Relaxed structures from a DFT study of the aqueous cleavage of the Ge-H bond of GeH(GeH3)2-H (a cluster model of germanium) by water; 6 further explicit waters

They can include metastable forms and fragments. Learned potentials proposed many of the starting structures.

The reactants' complex (3 Ge, 22 H and 7 O atoms, singlet), relaxed in B3LYP-D4 in a continuum of water:
32
pbc="F F F"
Ge 0.866 0.56 -3.179
Ge 0.417 -0.955 -1.327
Ge 2.447 -2.054 -0.558
H -0.206 -0.174 -0.161
O -0.354 0.171 2.839
O -1.679 2.413 -0.812
O 1.839 1.293 1.685
O 0.919 3.017 -0.225
O -2.701 -1.865 0.66
O -2.535 0.84 1.222
O -0.519 -2.547 2.208
H -0.391 1.38 -3.545
H 1.311 -0.223 -4.432
H 1.992 1.552 -2.814
H -0.612 -2.019 -1.777
H 2.14 -3.12 0.518
H 3.18 -2.751 -1.723
H 3.412 -1.02 0.064
H -0.334 -0.802 2.679
H 1.05 0.853 2.1
H -0.728 2.624 -0.619
H -1.651 1.902 -1.636
H -1.129 0.475 2.314
H 2.328 0.575 1.254
H 1.266 2.378 0.449
H 1.454 2.857 -1.017
H -2.451 -1.983 -0.27
H -2.688 -0.888 0.801
H -3.317 1.265 1.607
H -2.251 1.424 0.468
H -1.288 -2.385 1.607
H 0.212 -2.794 1.62

The products' complex (3 Ge, 22 H and 7 O atoms, singlet), relaxed in B3LYP-D4 in a continuum of water:
32
pbc="F F F"
Ge -0.99 -1.565 -3.01
Ge 0.182 -2.157 -0.952
Ge -1.19 -3.149 0.798
H -1.127 -0.244 3.204
O 0.735 -0.58 -0.166
O -1.277 1.114 0.48
O -1.12 2.183 -2.065
O 1.8 -0.371 2.309
O 2.291 3.153 0.203
O 1.564 1.397 -1.814
O 0.682 2.186 2.212
H -2.231 -0.713 -2.678
H -1.447 -2.842 -3.742
H -0.069 -0.756 -3.945
H 1.472 -2.965 -1.232
H -1.654 -4.558 0.382
H -0.387 -3.252 2.11
H -2.429 -2.266 1.041
H 1.113 1.316 2.385
H 1.123 0.072 -0.812
H -2.063 0.659 0.816
H -0.612 0.4 0.291
H -1.316 1.819 -1.169
H -1.592 1.596 -2.676
H 1.298 -0.966 2.887
H -1.562 -0.558 3.743
H 1.739 2.831 0.961
H 3.208 3.066 0.504
H 1.886 2.038 -1.136
H 0.652 1.704 -2.021
H -0.114 1.935 1.695
H 1.433 -0.53 1.4
